Relaxed structures: R-3c IrF3(0001) on P3121 AlPO4(0001)

2 cells of IrF3(0001) on 2 of AlPO4(0001), with [1-210] along [2-1-10]; the film is strained by +0.1% and +0.1% in the plane and +0.0% along its normal. The learned potential PET-MAD placed the film on the substrate, for up to three pairs of terminations. DFT then relaxed up to 6 Å on each side of the interface, with the rest of the substrate held and the rest of the film rigid, and the same atoms of each slab alone.

The interface (12 Al, 48 F, 16 Ir, 48 O and 12 P atoms), relaxed in r2SCAN+rVV10:
136
Lattice="-2.446 4.2365 0 -7.3379 -4.2365 0 0 0 53.76" pbc="T T F"
O -7.253 0.199 7.445
O -1.966 0.262 7.702
O -8.403 -1.627 8.827
O -3.708 -1.406 8.797
P -7.622 -0.267 8.768
Al -0.705 0.899 8.786
P -2.92 -0.179 8.858
O -6.313 -3.398 9.396
O -3.616 1.078 9.403
O -6.567 -0.412 9.891
O -1.594 -0.312 9.935
Al -6.031 -1.939 10.578
Al -3.649 2.307 10.622
O -4.549 -1.753 11.411
O -2.12 2.515 11.419
O -7.143 -2.449 11.851
O -4.676 1.803 11.924
P -6.07 1.966 12.503
P -1.183 1.973 12.491
O -6.548 0.618 13.025
O -1.656 0.618 13.025
O -8.492 -1.275 13.659
O -3.6 -1.275 13.659
Al -7.527 0 14.328
Al -2.635 0 14.328
O -6.046 -2.962 14.997
O -3.6 1.275 14.997
O -6.548 -0.618 15.631
O -1.656 -0.618 15.631
P -6.019 -1.952 16.142
P -3.573 2.284 16.142
O -4.599 -1.743 16.653
O -2.153 2.494 16.653
O -6.88 -2.48 17.287
O -4.434 1.756 17.287
Al -6.021 1.955 17.956
Al -1.129 1.955 17.956
O -6.642 0.482 18.625
O -1.75 0.481 18.625
O -8.421 -1.125 19.258
O -3.529 -1.125 19.258
P -7.529 0 19.77
P -2.638 0 19.77
O -5.975 -3.111 20.281
O -3.529 1.125 20.281
O -6.642 -0.482 20.914
O -1.75 -0.481 20.914
Al -6.021 -1.955 21.583
Al -3.575 2.282 21.583
O -4.434 -1.756 22.253
O -1.988 2.48 22.253
O -7.045 -2.494 22.886
O -4.599 1.743 22.886
P -8.456 -2.243 23.415
P -6.009 1.988 23.414
O -6.468 0.644 23.979
O -1.644 0.688 24.029
O -8.494 -1.179 24.508
O -3.602 -1.183 24.518
Al -7.571 0.098 25.212
Al -2.822 0.195 25.217
O -6.009 -2.674 25.538
O -3.836 1.573 25.629
O -6.888 -0.617 26.698
O -2.15 -0.469 26.802
P -6.379 -2.076 26.905
P -4.034 2.272 26.991
O -7.418 -3.039 27.447
O -2.648 2.483 27.595
O -5.1 -2.001 27.73
O -5.026 1.447 27.768
Ir -1.707 0.991 28.539
Al -6.504 1.267 28.793
F -5.825 -0.143 29.677
F -8.052 0.852 29.688
F -8.283 -1.909 29.807
F -0.911 -0.435 29.764
F -3.318 1.041 29.811
F -3.43 -1.745 29.886
Ir -9.062 -0.414 30.906
Ir -4.24 -0.288 30.966
F -7.454 -3.209 32.044
F -5.046 -1.767 32.074
F -7.428 -0.347 32.072
F -2.615 -0.29 32.125
F -5.114 1.117 32.088
F -2.598 2.463 32.09
Ir -6.669 -1.786 33.232
Ir -4.243 2.497 33.244
F -5.887 -3.235 34.38
F -8.328 -1.746 34.371
F -3.45 -1.722 34.385
F -5.837 -0.361 34.379
F -0.921 -0.346 34.386
F -3.445 1.037 34.374
Ir -6.685 1.058 35.52
Ir -1.793 1.058 35.52
F -7.476 -3.135 36.653
F -5.101 -1.769 36.656
F -7.477 -0.398 36.651
F -2.585 -0.397 36.651
F -5.03 1.102 36.653
F -2.655 2.468 36.656
Ir -9.129 -0.354 37.787
Ir -4.238 -0.355 37.787
F -5.82 -3.177 38.918
F -8.339 -1.81 38.916
F -3.447 -1.81 38.916
F -5.889 -0.314 38.923
F -0.997 -0.314 38.923
F -3.374 1.06 38.918
Ir -6.685 -1.767 40.054
Ir -4.239 2.47 40.054
F -7.477 -3.222 41.185
F -5.031 -1.723 41.187
F -7.547 -0.356 41.19
F -2.655 -0.356 41.19
F -5.031 1.015 41.185
F -2.585 2.514 41.187
Ir -1.765 1.055 42.316
Ir -6.698 1.06 42.362
F -8.157 -1.746 43.356
F -5.798 -0.375 43.425
F -0.874 -0.387 43.391
F -3.371 1.118 43.515
F -5.912 -3.243 43.569
F -3.465 -1.774 43.59
Ir -8.971 -0.548 44.7
Ir -4.264 -0.287 44.713
F -7.358 -0.477 45.642
F -5.07 -1.592 45.816
F -4.821 1.308 45.816
F -1.893 2.067 45.879
Ir -3.681 2.947 45.999
F -2.89 -0.265 46.153
F -7.411 -3.86 46.254

The strained slab of R-3c IrF3(0001) alone (48 F and 16 Ir atoms), relaxed in r2SCAN+rVV10:
64
Lattice="-2.446 4.2365 0 -7.3379 -4.2365 0 0 0 32" pbc="T T F"
F -3.66 3.241 7.013
F -6.481 -3.368 7.936
Ir -1.153 0.605 7.985
F -3.131 0.606 8.257
F -8.48 -1.695 8.48
F -5.715 -0.491 8.514
F -3.43 -1.937 8.633
Ir -4.172 -0.503 9.575
Ir -9.308 -0.274 9.551
F -7.587 -3.159 10.837
F -5.085 -1.816 10.777
F -7.567 -0.385 10.77
F -2.534 -0.393 10.752
F -4.954 0.955 10.794
F -2.549 2.527 10.837
Ir -6.712 -1.747 11.938
Ir -4.216 2.433 11.932
F -5.886 -3.194 13.083
F -3.441 -1.775 13.052
F -8.343 -1.722 13.109
F -5.831 -0.353 13.077
F -0.953 -0.37 13.08
F -3.439 0.991 13.086
Ir -6.685 1.047 14.225
Ir -1.793 1.047 14.225
F -7.477 -3.146 15.358
F -5.101 -1.779 15.361
F -7.477 -0.408 15.357
F -2.585 -0.408 15.357
F -5.031 1.091 15.358
F -2.655 2.457 15.361
Ir -9.13 -0.366 16.492
Ir -4.238 -0.365 16.492
F -5.82 -3.188 17.624
F -8.339 -1.821 17.622
F -3.447 -1.821 17.622
F -5.889 -0.325 17.629
F -0.997 -0.325 17.629
F -3.374 1.049 17.624
Ir -6.685 -1.778 18.759
Ir -4.239 2.459 18.759
F -7.477 -3.233 19.891
F -5.031 -1.734 19.892
F -7.547 -0.367 19.895
F -2.655 -0.367 19.895
F -5.031 1.004 19.891
F -2.585 2.503 19.892
Ir -1.765 1.044 21.021
Ir -6.698 1.049 21.068
F -8.157 -1.757 22.061
F -5.798 -0.386 22.131
F -0.874 -0.398 22.096
F -3.371 1.107 22.22
F -5.912 -3.254 22.275
F -3.465 -1.785 22.296
Ir -8.971 -0.559 23.405
Ir -4.264 -0.298 23.419
F -7.358 -0.488 24.347
F -5.07 -1.603 24.522
F -4.821 1.297 24.522
F -1.893 2.057 24.585
Ir -3.681 2.936 24.705
F -2.89 -0.276 24.859
F -7.411 -3.871 24.959

The interface (12 Al, 48 F, 16 Ir, 48 O and 12 P atoms), relaxed in r2SCAN+rVV10:
136
Lattice="-2.446 4.2365 0 -7.3379 -4.2365 0 0 0 53.76" pbc="T T F"
O -7.253 0.199 7.33
O -1.966 0.262 7.587
O -8.403 -1.627 8.712
O -3.708 -1.406 8.682
P -7.622 -0.267 8.653
P -2.92 -0.179 8.743
Al -0.705 0.899 8.672
O -6.313 -3.398 9.281
O -3.616 1.078 9.288
O -6.567 -0.412 9.776
O -1.594 -0.312 9.82
Al -6.031 -1.939 10.463
Al -3.649 2.307 10.508
O -4.549 -1.753 11.296
O -2.12 2.515 11.304
O -7.143 -2.449 11.736
O -4.676 1.803 11.809
P -6.07 1.966 12.388
P -1.183 1.973 12.376
O -6.548 0.618 12.911
O -1.656 0.618 12.911
O -8.492 -1.275 13.544
O -3.6 -1.275 13.544
Al -7.527 0 14.213
Al -2.635 0 14.213
O -6.046 -2.962 14.882
O -3.6 1.275 14.882
O -6.548 -0.618 15.516
O -1.656 -0.618 15.516
P -6.019 -1.952 16.027
P -3.573 2.284 16.027
O -4.599 -1.743 16.538
O -2.153 2.494 16.538
O -6.88 -2.48 17.172
O -4.434 1.756 17.172
Al -6.021 1.955 17.841
Al -1.129 1.955 17.841
O -6.642 0.482 18.51
O -1.75 0.481 18.51
O -8.421 -1.125 19.143
O -3.529 -1.125 19.143
P -7.529 0 19.655
P -2.638 0 19.655
O -5.975 -3.111 20.166
O -3.529 1.125 20.166
O -6.642 -0.482 20.799
O -1.75 -0.481 20.799
Al -6.021 -1.955 21.469
Al -3.575 2.282 21.469
O -4.434 -1.756 22.138
O -1.988 2.48 22.138
O -7.045 -2.494 22.771
O -4.599 1.743 22.771
P -8.457 -2.241 23.293
P -6.013 1.975 23.301
O -1.644 0.678 23.848
O -6.497 0.637 23.886
O -8.476 -1.188 24.406
O -3.619 -1.204 24.396
Al -2.739 0.124 25.078
Al -7.571 0.085 25.151
O -5.903 -2.66 25.632
O -3.809 1.382 25.616
O -1.841 -0.512 26.422
O -7.03 -0.651 26.731
P -3.82 2.322 26.836
P -6.191 -1.973 26.965
O -2.39 2.392 27.335
O -7.164 -2.878 27.735
O -4.916 -1.593 27.685
O -4.866 1.768 27.807
Ir -8.31 -1.555 28.688
Al -3.581 -1.684 28.893
F -4.269 -0.305 29.832
F -9.241 -0.116 29.864
F -6.689 1.251 29.858
F -1.864 1.426 29.935
F -4.511 2.895 29.893
F -6.749 -1.559 29.999
Ir -1.058 -0.047 31.05
Ir -5.881 -0.138 31.075
F -7.53 -2.894 32.212
F -5.014 -1.518 32.222
F -7.519 -0.117 32.221
F -2.688 -0.081 32.224
F -5.084 1.355 32.177
F -2.656 2.766 32.187
Ir -5.888 -2.916 33.363
Ir -3.47 1.356 33.362
F -6.695 -1.464 34.497
F -9.21 -0.079 34.5
F -4.312 -0.065 34.507
F -6.683 1.298 34.505
F -1.816 1.316 34.505
F -4.254 2.81 34.504
Ir -8.346 -1.482 35.644
Ir -3.454 -1.482 35.644
F -7.481 -2.894 36.773
F -5.111 -1.522 36.775
F -7.556 -0.032 36.78
F -2.664 -0.032 36.78
F -5.035 1.343 36.773
F -2.665 2.714 36.775
Ir -5.9 -0.068 37.911
Ir -1.008 -0.068 37.911
F -6.765 -1.479 39.044
F -9.135 -0.11 39.042
F -4.243 -0.11 39.042
F -6.69 1.383 39.047
F -1.798 1.383 39.047
F -4.319 2.757 39.044
Ir -5.9 -2.894 40.178
Ir -3.454 1.343 40.178
F -7.557 -2.934 41.309
F -5.11 -1.444 41.315
F -7.481 -0.07 41.307
F -2.59 -0.07 41.307
F -5.111 1.302 41.309
F -2.664 2.793 41.315
Ir -8.373 -1.475 42.442
Ir -3.439 -1.48 42.49
F -9.262 -0.024 43.519
F -1.977 1.327 43.48
F -6.763 -1.531 43.63
F -4.33 -0.049 43.563
F -6.664 1.347 43.712
F -4.223 2.825 43.696
Ir -5.866 -0.133 44.837
Ir -1.162 0.13 44.822
F -2.77 0.061 45.77
F -5.306 -1.731 45.929
F -5.059 1.171 45.947
F -8.237 -2.483 45.998
Ir -6.451 -3.361 46.125
F -7.246 -0.15 46.274
F -2.727 3.443 46.373

The strained slab of R-3c IrF3(0001) alone (48 F and 16 Ir atoms), relaxed in r2SCAN+rVV10:
64
Lattice="-2.446 4.2365 0 -7.3379 -4.2365 0 0 0 30.24" pbc="T T F"
F -6.565 0.65 6.659
F -9.394 0.006 6.797
Ir -7.742 -1.003 6.885
F -5.957 -1.878 7.054
F -4.265 2.919 7.107
F -1.551 1.621 7.16
F -4.123 -0.215 7.309
Ir -5.734 -0.275 8.229
Ir -1.003 -0.007 8.211
F -5.143 1.277 9.335
F -2.674 2.729 9.321
F -7.452 -2.835 9.433
F -2.543 -0.092 9.49
F -4.908 -1.444 9.602
F -7.355 -0.123 9.565
Ir -3.475 1.339 10.532
Ir -5.834 -2.915 10.614
F -6.676 -1.481 11.741
F -9.194 -0.102 11.684
F -4.289 -0.041 11.75
F -1.834 1.341 11.688
F -4.273 2.783 11.685
F -6.654 1.261 11.772
Ir -8.339 -1.486 12.862
Ir -3.447 -1.486 12.862
F -7.474 -2.898 13.992
F -5.104 -1.527 13.994
F -7.549 -0.036 13.999
F -2.657 -0.036 13.999
F -5.028 1.338 13.992
F -2.658 2.71 13.994
Ir -5.893 -0.073 15.13
Ir -1.001 -0.073 15.13
F -6.758 -1.484 16.263
F -9.128 -0.115 16.261
F -4.236 -0.114 16.261
F -6.683 1.379 16.265
F -1.791 1.379 16.265
F -4.312 2.753 16.263
Ir -5.893 -2.898 17.396
Ir -3.447 1.338 17.396
F -7.55 -2.939 18.528
F -5.103 -1.448 18.533
F -7.474 -0.074 18.526
F -2.583 -0.074 18.526
F -5.104 1.297 18.528
F -2.657 2.788 18.533
Ir -8.366 -1.479 19.661
Ir -3.432 -1.485 19.709
F -9.255 -0.029 20.738
F -1.97 1.322 20.698
F -6.756 -1.536 20.849
F -4.323 -0.054 20.781
F -6.657 1.342 20.931
F -4.216 2.821 20.914
Ir -1.155 0.126 22.041
Ir -5.859 -0.137 22.056
F -2.763 0.057 22.988
F -5.299 -1.735 23.147
F -8.229 -2.488 23.216
F -5.052 1.166 23.165
Ir -6.444 -3.366 23.344
F -7.239 -0.155 23.493
F -2.72 3.439 23.591
